Relaxed surfaces of Y4Mg3Si2 (Amm2)

Miller indices refer to the conventional cell with roughly a = 4.1 Å, b = 3.8 Å, c = 28.1 Å. A slab's termination, or an adsorbate's site, needn't be the most stable one. Unless it was free, the lattice is the bulk crystal's, which may come from another functional.

A (001) slab (6 Mg, 4 Si and 8 Y atoms), relaxed in r2SCAN with the first 11 atoms held:
18
Lattice="3.7904 0 0 0 4.1158 0 0 0 42.5899" pbc="T T F"
Y 1.895 0 12.749
Y 0 2.058 14.934
Y 1.895 0 17.211
Si 0 2.058 17.989
Si 1.895 2.058 19.5
Y 0 0 20.304
Mg 1.895 2.058 22.286
Mg 0 0 23.866
Mg 1.895 2.058 25.543
Y 0 0 27.385
Y 1.895 2.058 29.57
Mg 0 2.058 7.774
Mg 1.895 0 9.276
Mg 0 2.058 10.917
Y 0 0 31.852
Si 1.895 2.058 32.62
Si 0 2.058 34.191
Y 1.895 0 34.843

A (001) slab (6 Mg, 4 Si and 8 Y atoms, net moment 0.5 μB), relaxed in r2SCAN with the first 12 atoms held:
18
Lattice="3.7904 0 0 0 4.1158 0 0 0 42.8954" pbc="T T F"
Y 1.895 0 13.954
Si 0 2.058 14.732
Si 1.895 2.058 16.243
Y 0 0 17.047
Mg 1.895 2.058 19.03
Mg 0 0 20.609
Mg 1.895 2.058 22.286
Y 0 0 24.129
Y 1.895 2.058 26.313
Y 0 0 28.59
Si 1.895 2.058 29.369
Si 0 2.058 30.879
Mg 0 2.058 7.666
Y 1.895 0 9.477
Y 0 2.058 11.66
Y 1.895 0 31.684
Mg 0 2.058 33.711
Mg 1.895 0 35.094

A (110) slab (24 Mg, 16 Si and 32 Y atoms), relaxed in r2SCAN:
72
Lattice="5.5953 0 0 0 29.2726 0 0 0 25.0586" pbc="T T F"
Si 2.883 28.403 7.549
Si 2.94 12.147 7.627
Y 0.103 11.344 7.688
Y 0.05 29.216 7.66
Mg 2.709 1.931 7.896
Mg 2.794 5.091 7.924
Y 2.894 9.155 7.933
Mg 5.527 3.453 7.966
Y 0.09 6.957 7.961
Si 1.498 26.927 8.832
Si 1.496 13.621 8.885
Y 4.306 26.154 8.927
Y 4.304 14.421 9.015
Mg 1.447 19.645 9.145
Mg 1.373 16.492 9.192
Mg 4.175 18.016 9.213
Y 4.35 21.544 9.166
Y 1.575 23.812 9.183
Si 0.244 28.366 10.423
Y 3.047 29.16 10.433
Mg 0.388 1.832 10.523
Y 0.258 9.141 10.525
Y 3.042 11.394 10.488
Si 0.26 12.147 10.459
Mg 3.265 3.434 10.609
Mg 0.428 5.106 10.589
Y 3.124 7.001 10.558
Y 1.794 21.611 11.733
Y 4.527 23.814 11.658
Y 1.736 26.107 11.735
Si 4.573 13.682 11.821
Y 1.798 14.448 11.772
Mg 4.749 16.435 11.8
Mg 4.723 19.698 11.807
Si 4.526 26.836 11.755
Mg 1.999 18.029 11.859
Mg 0.208 3.394 13.199
Si 3.226 28.319 13.239
Mg 3.051 1.8 13.259
Mg 3.078 5.064 13.252
Y 0.409 6.975 13.326
Y 0.468 11.47 13.324
Si 3.273 12.199 13.305
Y 0.406 29.086 13.286
Y 3.271 9.176 13.402
Mg 4.535 18.069 14.449
Mg 1.816 16.468 14.537
Mg 1.776 19.741 14.469
Y 4.675 21.636 14.499
Y 1.945 23.777 14.533
Si 1.958 13.728 14.636
Y 4.751 14.523 14.626
Y 4.757 26.032 14.572
Si 1.943 26.785 14.6
Mg 3.625 3.381 15.845
Mg 0.83 1.857 15.867
Mg 0.757 5.01 15.915
Y 3.45 6.908 15.894
Y 0.629 9.174 15.877
Y 3.494 29.06 16.044
Y 3.493 11.517 16.132
Si 0.705 12.289 16.227
Si 0.707 28.26 16.174
Mg 2.272 18.089 17.094
Mg 5.005 19.726 17.133
Y 2.113 21.593 17.097
Y 4.905 23.791 17.124
Mg 5.09 16.566 17.162
Y 2.154 14.578 17.399
Y 2.1 25.982 17.371
Si 4.858 26.786 17.433
Si 4.916 13.766 17.51

A (111) slab (24 Mg, 16 Si and 32 Y atoms), relaxed in r2SCAN with the first 36 atoms held:
72
Lattice="5.5953 0 0 2.5677 29.4051 0 0 0 24.8714" pbc="T T F"
Si 1.514 13.507 10.426
Si 2.798 28.209 10.426
Y 4.311 14.307 10.502
Y 5.595 29.01 10.502
Mg 0.23 1.578 10.69
Mg 1.514 16.281 10.69
Mg 3.028 3.151 10.84
Mg 4.311 17.853 10.84
Mg 5.825 4.82 10.999
Mg 7.109 19.523 10.999
Y 3.028 6.654 11.173
Y 4.311 21.357 11.173
Y 5.825 8.829 11.38
Y 7.109 23.532 11.38
Y 3.028 11.096 11.596
Y 4.311 25.798 11.596
Si 5.825 11.871 11.67
Si 7.109 26.573 11.67
Si 4.541 13.243 13.201
Si 5.825 27.945 13.201
Y 1.744 14.043 13.277
Y 3.028 28.745 13.277
Mg 3.258 1.314 13.465
Mg 4.541 16.016 13.465
Mg 0.46 2.886 13.615
Mg 1.744 17.589 13.615
Mg 3.258 4.556 13.774
Mg 4.541 19.258 13.774
Y 6.055 6.39 13.949
Y 7.339 21.093 13.949
Y 3.258 8.565 14.156
Y 4.541 23.267 14.156
Y 6.055 10.832 14.372
Si 3.258 11.606 14.446
Y 7.339 25.534 14.372
Si 4.541 26.309 14.446
Si 4.164 13.735 7.574
Si 5.448 28.437 7.574
Y 1.332 14.539 7.724
Y 2.616 29.241 7.724
Mg 2.742 1.817 8.059
Mg 4.025 16.519 8.059
Mg 5.561 3.372 8.227
Mg 6.845 18.074 8.227
Mg 2.799 5.036 8.333
Mg 4.083 19.738 8.333
Y 5.653 6.902 8.584
Y 6.937 21.604 8.584
Y 2.851 9.074 8.841
Y 5.586 11.392 8.793
Si 2.778 12.173 8.754
Y 4.135 23.777 8.841
Y 6.87 26.095 8.793
Si 4.062 26.876 8.754
Mg 0.817 1.1 16.102
Si 2.016 12.941 16.119
Y 4.806 13.744 16.072
Mg 2.101 15.802 16.102
Si 3.3 27.644 16.119
Y 6.089 28.447 16.072
Mg 3.586 2.643 16.22
Mg 4.87 17.346 16.22
Mg 0.71 4.28 16.444
Mg 1.994 18.983 16.444
Y 3.429 6.168 16.537
Y 4.713 20.871 16.537
Y 6.223 8.385 16.72
Y 7.507 23.088 16.72
Y 3.419 10.576 17.149
Y 4.703 25.279 17.149
Si 6.178 11.356 17.266
Si 7.462 26.059 17.266

A (113) slab (24 Mg, 16 Si and 32 Y atoms), relaxed in r2SCAN with the first 30 atoms held:
72
Lattice="5.5953 0 0 2.1078 30.4442 0 0 0 25.5626" pbc="T T F"
Y 2.568 7.449 10.837
Y 6.419 22.671 10.837
Y 5.365 9.549 11.437
Si 1.054 14.323 11.351
Y 3.622 24.771 11.437
Si 4.905 29.545 11.351
Y 3.852 15.095 11.572
Y 2.108 30.318 11.572
Mg 2.798 1.78 12.117
Y 2.568 11.739 12.063
Mg 6.649 17.002 12.117
Y 6.419 26.961 12.063
Si 5.365 12.487 12.277
Si 3.622 27.709 12.277
Mg 5.595 3.298 12.551
Mg 3.852 18.521 12.551
Mg 2.798 4.911 13.012
Mg 6.649 20.133 13.012
Y 5.595 6.683 13.518
Y 3.852 21.905 13.518
Si 4.081 13.557 14.032
Si 2.338 28.779 14.032
Y 2.798 8.783 14.118
Y 6.649 24.005 14.118
Y 1.284 14.329 14.253
Y 5.135 29.551 14.253
Y 5.595 10.973 14.744
Y 3.852 26.195 14.744
Mg 0.23 1.014 14.798
Mg 4.081 16.236 14.798
Mg 2.456 6.332 8.045
Mg 6.308 21.555 8.045
Y 5.258 8.193 8.406
Y 3.515 23.415 8.406
Si 3.707 15.038 8.58
Si 7.559 30.26 8.58
Y 2.619 0.583 8.872
Y 6.47 15.805 8.872
Y 2.421 10.253 8.987
Y 6.273 25.475 8.987
Y 5.136 12.528 9.365
Y 3.392 27.751 9.365
Mg 5.303 2.444 9.53
Si 2.326 13.299 9.468
Mg 3.559 17.666 9.53
Si 6.177 28.521 9.468
Mg 2.495 3.928 10.002
Mg 6.346 19.15 10.002
Mg 5.313 5.565 10.284
Mg 3.569 20.787 10.284
Si 2.797 11.729 14.974
Si 6.649 26.951 14.974
Mg 2.943 2.593 15.151
Mg 6.795 17.816 15.151
Mg 5.708 4.195 15.628
Mg 3.965 19.417 15.628
Y 2.88 5.937 16.055
Y 6.731 21.159 16.055
Y 5.73 8.137 16.651
Y 3.986 23.359 16.651
Si 1.579 12.737 16.849
Si 5.431 27.959 16.849
Y 4.389 13.559 16.965
Y 2.645 28.781 16.965
Mg 3.511 0.381 17.272
Mg 1.768 15.603 17.272
Y 2.968 10.22 17.432
Y 6.819 25.443 17.432
Mg 0.79 1.788 17.586
Mg 4.642 17.01 17.586
Si 5.729 10.955 17.675
Si 3.985 26.177 17.675
